Relaxed crystal structures

RbHg (P63/mmc), relaxed in r2SCAN:
{"group": "P6_3/mmc", "cell": {"a": 5.992, "c": 6.028}, "sites": [["Rb", "2c", "1/3", "2/3", 0.25], ["Hg", "2a", 0, 0, 0]]}

RbHg2 (Imma), relaxed in r2SCAN:
{"group": "Imma", "cell": {"a": 5.359, "b": 8.371, "c": 9.284}, "sites": [["Rb", "4e", 0, 0.25, 0.5538], ["Hg", "8h", 0, 0.0629, 0.1636]]}

Rb2Hg7 (P-3m1), relaxed in r2SCAN:
{"group": "P-3m1", "cell": {"a": 7.047, "c": 6.566}, "sites": [["Rb", "2d", "1/3", "2/3", 0.8453], ["Hg", "1a", 0, 0, 0], ["Hg", "6i", 0.1803, -0.1803, 0.3356]]}

RbHg2 (Fd-3m), relaxed in r2SCAN:
{"group": "Fd-3m", "origin": 2, "cell": {"a": 9.212}, "sites": [["Rb", "8b", 0.375, 0.375, 0.375], ["Hg", "16c", 0, 0, 0]]}

RbHg2 (P6/mmm), relaxed in r2SCAN:
{"group": "P6/mmm", "cell": {"a": 5.368, "c": 4.31}, "sites": [["Rb", "1a", 0, 0, 0], ["Hg", "2d", "1/3", "2/3", 0.5]]}

RbHg3 (P63/mmc), no spin, relaxed in r2SCAN:
{"group": "P6_3/mmc", "cell": {"a": 7.535, "c": 5.389}, "sites": [["Rb", "2d", "1/3", "2/3", 0.75], ["Hg", "6h", 0.1438, 0.2876, 0.25]]}

RbHg2 (I41/amd), relaxed in r2SCAN:
{"group": "I4_1/amd", "origin": 1, "cell": {"a": 4.957, "c": 18.198}, "sites": [["Rb", "4a", 0, 0, 0], ["Hg", "8e", 0, 0, 0.4182]]}

RbHg2 (P63/mmc), no spin, relaxed in r2SCAN:
{"group": "P6_3/mmc", "cell": {"a": 6.555, "c": 10.576}, "sites": [["Rb", "4f", "1/3", "2/3", 0.0623], ["Hg", "2a", 0, 0, 0], ["Hg", "6h", 0.8287, 0.6574, 0.25]]}

RbHg3 (R-3m), relaxed in r2SCAN:
{"group": "R-3m", "cell": {"a": 7.465, "c": 24.628}, "sites": [["Rb", "3a", 0, 0, 0], ["Rb", "6c", 0, 0, 0.2132], ["Hg", "9e", 0.5, 0, 0], ["Hg", "18h", 0.4752, 0.5248, 0.2263]]}
